Relaxed crystal structures

SrMg2Al2N4 (P4/m), relaxed in r2SCAN:
{"group": "P4/m", "cell": {"a": 8.178, "c": 3.31}, "sites": [["Sr", "1a", 0, 0, 0], ["Sr", "1d", 0.5, 0.5, 0.5], ["Al", "4j", 0.2106, 0.3522, 0], ["Mg", "4k", 0.3434, 0.1221, 0.5], ["N", "4j", 0.4223, 0.2463, 0], ["N", "4k", 0.1183, 0.27, 0.5]]}

Mg3Al2N4 (P-3m1), relaxed in r2SCAN:
{"group": "P-3m1", "cell": {"a": 3.278, "c": 10.692}, "sites": [["Mg", "1a", 0, 0, 0], ["N", "2d", "1/3", "2/3", 0.1309], ["Al", "2d", "2/3", "1/3", 0.206], ["N", "2d", "2/3", "1/3", 0.3731], ["Mg", "2d", "1/3", "2/3", 0.4118]]}

KBeB3N4 (P-6m2), relaxed in r2SCAN:
{"group": "P-6m2", "cell": {"a": 5.163, "c": 5.302}, "sites": [["K", "1b", 0, 0, 0.5], ["Be", "1c", "1/3", "2/3", 0], ["B", "3j", 0.8359, 0.1641, 0], ["N", "3j", 0.159, 0.841, 0], ["N", "1e", "2/3", "1/3", 0]]}

CsBeB3N4 (P63/mmc), relaxed in r2SCAN:
{"group": "P6_3/mmc", "cell": {"a": 5.164, "c": 11.999}, "sites": [["Cs", "2a", 0, 0, 0], ["Be", "2c", "1/3", "2/3", 0.25], ["B", "6h", 0.8363, 0.6726, 0.25], ["N", "6h", 0.1591, 0.3182, 0.25], ["N", "2d", "2/3", "1/3", 0.25]]}

BaBe2B2N4 (Amm2), relaxed in r2SCAN:
{"group": "Amm2", "cell": {"a": 5.084, "b": 5.265, "c": 9.375}, "sites": [["Ba", "2b", 0.5, 0, 0.406], ["Be", "2a", 0, 0, 0.2354], ["Be", "2a", 0, 0, 0.7394], ["N", "2a", 0, 0, 0.0629], ["N", "2a", 0, 0, 0.5625], ["B", "4d", 0, 0.2457, -0.0155], ["N", "4d", 0, 0.2479, 0.3313]]}

KBeB3N4 (Pmm2), relaxed in r2SCAN:
{"group": "Pmm2", "cell": {"a": 5.267, "b": 5.156, "c": 4.477}, "sites": [["K", "1c", 0.5, 0, 0.667], ["Be", "1a", 0, 0, 0.0042], ["B", "1b", 0, 0.5, -0.0098], ["B", "2g", 0, 0.2548, 0.5008], ["N", "1a", 0, 0, 0.3562], ["N", "1b", 0, 0.5, 0.3243], ["N", "2g", 0, 0.2626, 0.8233]]}

KBeB3N4 (Pmma), relaxed in r2SCAN:
{"group": "Pmma", "cell": {"a": 10.535, "b": 5.156, "c": 4.477}, "sites": [["K", "2a", 0, 0, 0], ["Be", "2e", 0.25, 0, 0.337], ["B", "2f", 0.25, 0.5, 0.3229], ["B", "4k", 0.25, 0.2548, 0.8336], ["N", "2e", 0.25, 0, 0.689], ["N", "2f", 0.25, 0.5, 0.6571], ["N", "4k", 0.25, 0.2625, 0.1561]]}

RbBeB3N4 (Pmm2), relaxed in r2SCAN:
{"group": "Pmm2", "cell": {"a": 5.591, "b": 5.159, "c": 4.477}, "sites": [["Rb", "1c", 0.5, 0, 0.667], ["Be", "1a", 0, 0, -0.0015], ["B", "1b", 0, 0.5, -0.0151], ["B", "2g", 0, 0.2543, 0.4959], ["N", "1a", 0, 0, 0.3508], ["N", "1b", 0, 0.5, 0.3194], ["N", "2g", 0, 0.2627, 0.8182]]}

Ba3Ga2N4 (Pnna), relaxed in r2SCAN:
{"group": "Pnna", "cell": {"a": 6.209, "b": 10.493, "c": 10.064}, "sites": [["Ba", "8e", 0.3898, 0.1557, 0.587], ["Ba", "4c", 0.25, 0, 0.9059], ["Ga", "4c", 0.25, 0, 0.2299], ["Ga", "4d", 0.3362, 0.25, 0.25], ["N", "8e", 0.4783, 0.0964, 0.3284], ["N", "8e", 0.1403, 0.147, 0.1283]]}

KBeB3N4 (P1), relaxed in r2SCAN:
{"group": "P1", "cell": {"a": 5.883, "b": 5.158, "c": 4.47, "alpha": 89.91, "beta": 67.63, "gamma": 102.93}, "sites": [["K", "1a", 0.5, 0.125, 0.417], ["Be", "1a", 0.003, -0.0105, 0.0131], ["B", "1a", 0.01, 0.4943, 0.9972], ["B", "1a", -0.0038, 0.2433, 0.5171], ["B", "1a", 0.0007, 0.7379, 0.5142], ["N", "1a", -0.0041, -0.0095, 0.37], ["N", "1a", -0.0035, 0.4899, 0.3393], ["N", "1a", -0.0042, 0.2526, 0.8398], ["N", "1a", 0.0232, 0.7336, 0.824]]}

KBeB3N4 (C2), relaxed in r2SCAN:
{"group": "C2", "cell": {"a": 5.149, "b": 8.925, "c": 5.883, "beta": 116.24}, "sites": [["K", "2b", 0, 0.08, 0.5], ["Be", "2a", 0, -0.0221, 0], ["N", "2a", 0, 0.1528, 0], ["N", "4c", 0.2457, 0.8925, -0.0315], ["N", "2a", 0, 0.646, 0], ["B", "2a", 0, 0.4748, 0], ["B", "4c", 0.2513, 0.2316, 0.0138]]}

KBeB3N4 (Pmc21), relaxed in r2SCAN:
{"group": "Pmc2_1", "cell": {"a": 5.266, "b": 10.322, "c": 4.477}, "sites": [["K", "2b", 0.5, 0.205, 0.667], ["Be", "2a", 0, 0.1882, 0.0076], ["B", "2a", 0, 0.4406, 0.9962], ["B", "2a", 0, 0.6836, 0.0053], ["B", "2a", 0, 0.9371, 0.0035], ["N", "2a", 0, 0.1908, 0.3612], ["N", "2a", 0, 0.4372, 0.3292], ["N", "2a", 0, 0.6778, 0.3281], ["N", "2a", 0, 0.9449, 0.3263]]}
